Relaxed surfaces of CaGa3N3 (R3m)

Miller indices refer to the conventional cell with roughly a = 3.2 Å, c = 29.8 Å. A slab's termination, or an adsorbate's site, needn't be the most stable one. Unless it was free, the lattice is the bulk crystal's, which may come from another functional.

A (01-15) slab (5 Ca, 15 Ga and 15 N atoms), relaxed in r2SCAN with the first 9 atoms held:
35
Lattice="3.1988 0 0 1.5994 11.0568 0 0 0 26.3741" pbc="T T F"
Ga 3.199 2.199 11.313
Ga 1.599 7.09 12.544
Ga 3.199 9.864 12.803
N 3.199 5.968 13.045
Ca 1.599 4.053 13.181
N 1.599 8.812 13.336
N 3.199 2.286 13.385
Ga 1.599 1.042 13.83
Ga 3.199 5.933 15.061
Ga 1.599 9.325 7.688
Ca 1.599 6.306 7.889
N 3.199 8.28 7.935
Ga 1.599 1.161 8.087
N 3.199 0.075 8.16
N 3.199 4.667 8.335
Ga 1.599 3.533 8.718
Ga 3.199 8.156 10.029
N 1.599 7.091 10.432
Ga 1.599 10.979 10.401
Ca 3.199 5.211 10.666
N 3.199 9.916 10.739
N 1.599 3.375 10.781
N 1.599 4.8 15.444
Ga 1.599 8.703 15.363
Ca 3.199 2.995 15.79
N 3.199 7.678 15.818
N 1.599 1.124 15.865
Ga 1.599 11.007 16.27
Ga 1.599 4.653 17.868
Ga 3.199 7.362 17.87
N 3.199 3.517 18.076
N 1.599 6.458 18.256
N 1.599 10.984 18.368
Ca 1.599 1.772 18.455
Ga 3.199 9.794 18.498

A (11-20) slab (7 Ca, 21 Ga and 21 N atoms), relaxed in r2SCAN:
49
Lattice="5.5404 0 0 1.8468 10.0467 0 0 0 24.6163" pbc="T T F"
Ca 7.35 9.988 7.269
N 1.874 4.324 7.513
N 3.772 1.556 7.593
N 3.584 8.485 7.567
Ga 2.198 2.538 7.744
Ga 5.115 7.443 7.721
Ga 5.757 5.09 7.777
Ga 2.661 7.533 9.049
N 6.394 8.432 9.004
Ca 4.592 9.999 9.004
N 0.965 1.597 9.062
Ga 4.694 2.39 9.074
N 4.629 4.309 9.128
Ga 2.801 5.079 9.114
N 3.729 1.621 10.724
Ga 1.894 2.404 10.728
N 1.865 4.306 10.716
Ga 5.452 7.519 10.733
N 3.639 8.444 10.718
Ca 7.365 9.97 10.656
Ga 5.569 5.047 10.751
N 0.936 1.598 12.308
Ga 4.635 2.405 12.308
N 4.628 4.313 12.308
Ga 2.78 5.057 12.308
Ga 2.734 7.517 12.308
N 6.423 8.449 12.308
Ca 4.594 9.984 12.308
N 3.729 1.621 13.892
Ga 1.894 2.404 13.888
N 1.865 4.306 13.9
Ga 5.569 5.047 13.865
Ga 5.452 7.519 13.883
N 3.639 8.444 13.899
Ca 7.365 9.97 13.96
Ga 4.694 2.39 15.542
N 4.629 4.309 15.488
Ga 2.801 5.079 15.502
N 0.965 1.597 15.554
Ga 2.661 7.533 15.568
N 6.394 8.432 15.612
Ca 4.592 9.999 15.613
Ga 5.757 5.09 16.839
Ga 2.198 2.538 16.872
Ga 5.115 7.443 16.895
N 3.772 1.556 17.024
N 3.584 8.485 17.05
N 1.874 4.324 17.103
Ca 7.35 9.988 17.347

A (01-18) slab (5 Ca, 15 Ga and 15 N atoms), relaxed in r2SCAN with the first 14 atoms held:
35
Lattice="3.1988 0 0 0 12.4702 0 0 0 25.2158" pbc="T T F"
Ga 1.599 8.336 10.701
N 0 7.197 11.01
N 0 11.625 11.974
Ca 1.599 0.927 12.13
Ga 1.599 4.03 12.12
Ga 1.599 10.317 12.158
N 0 2.83 12.384
Ga 0 6.695 12.933
N 1.599 5.556 13.242
N 1.599 9.984 14.205
Ga 0 2.389 14.351
Ga 0 8.676 14.39
Ca 0 11.756 14.362
N 1.599 1.189 14.616
Ca 1.599 4.144 7.265
Ga 1.599 1.17 7.439
N 0 2.537 7.462
Ga 1.599 7.191 7.836
N 0 6.129 7.91
N 1.599 8.872 8.673
Ga 0 10.02 8.685
N 1.599 0.79 9.757
Ca 0 2.579 9.771
Ga 0 5.605 9.901
Ga 0 12.087 9.925
N 1.599 4.491 10.162
Ga 1.599 5.034 15.157
N 0 3.961 15.5
Ga 1.599 7.186 16.363
N 0 8.328 16.475
Ga 1.599 0.573 16.684
Ca 1.599 10.165 16.843
N 0 11.912 16.768
Ga 0 2.977 17.172
N 1.599 2.238 17.68

A (0 1 -1 11) slab (12 Ca, 36 Ga and 36 N atoms), relaxed in r2SCAN with the first 32 atoms held:
84
Lattice="6.3975 0 0 1.5994 14.2867 0 0 0 26.7084" pbc="T T F"
N 1.599 2.38 11.279
N 4.798 2.38 11.279
Ca 1.599 10.299 11.406
Ca 4.798 10.299 11.406
Ga 1.599 13.365 11.88
Ga 4.798 13.365 11.88
N 3.199 12.139 11.954
N 6.398 12.139 11.954
Ga 3.199 5.283 12.9
Ga 6.398 5.283 12.9
N 1.599 6.603 12.922
N 4.798 6.603 12.922
Ga 1.599 1.584 13.1
Ga 4.798 1.584 13.1
N 3.199 0.411 13.227
N 6.398 0.411 13.227
Ca 3.199 8.329 13.354
Ca 6.398 8.329 13.354
Ga 3.199 11.396 13.828
Ga 6.398 11.396 13.828
N 1.599 10.169 13.902
N 4.798 10.169 13.902
Ga 1.599 3.313 14.848
Ga 4.798 3.313 14.848
N 3.199 4.634 14.871
N 6.398 4.634 14.871
Ga 1.599 13.901 15.048
Ga 4.798 13.901 15.048
N 3.199 12.728 15.175
N 6.398 12.728 15.175
Ca 1.599 6.36 15.302
Ca 4.798 6.36 15.302
Ca 6.409 0.867 6.801
Ga 6.402 3.273 7.773
N 1.546 1.822 8.11
N 4.855 1.811 8.103
Ga 3.202 2.659 8.183
Ga 3.199 9.226 8.736
Ga 6.398 9.611 9.129
N 1.577 10.64 9.057
N 4.814 10.628 9.06
N 3.202 4.289 9.228
N 6.399 4.399 9.346
Ca 3.203 12.291 9.328
Ca 6.377 12.459 9.284
Ga 1.638 5.385 9.523
Ga 4.764 5.386 9.523
Ga 1.585 0.986 9.891
Ga 4.819 1.009 9.897
N 1.603 14.101 10.027
N 4.796 14.12 10.056
N 6.399 8.512 10.834
Ga 1.653 7.326 10.957
Ga 4.746 7.327 10.955
N 3.199 8.563 11.024
Ga 3.199 3.481 11.221
Ga 6.398 3.499 11.203
Ga 1.592 9.358 15.723
Ga 4.805 9.356 15.724
N 3.197 8.193 15.819
N 6.399 8.182 15.787
Ga 3.228 1.407 16.779
Ga 6.368 1.407 16.778
N 4.797 2.648 16.789
Ga 3.199 11.823 16.933
N 1.6 2.647 16.952
Ga 6.397 11.911 16.993
N 1.585 10.741 17.099
N 4.812 10.74 17.099
Ca 3.23 4.39 17.328
Ca 6.367 4.387 17.322
N 1.601 6.12 17.704
N 4.797 6.141 17.692
Ga 3.197 7.243 17.822
Ga 6.4 7.229 17.836
Ga 3.199 13.718 18.407
Ga 6.396 13.904 18.511
Ga 1.598 9.55 18.612
Ga 4.8 9.547 18.612
N 3.143 0.587 18.729
N 6.452 0.586 18.725
N 3.198 8.748 19.034
N 6.398 8.74 19.029
Ca 1.598 2.072 19.316
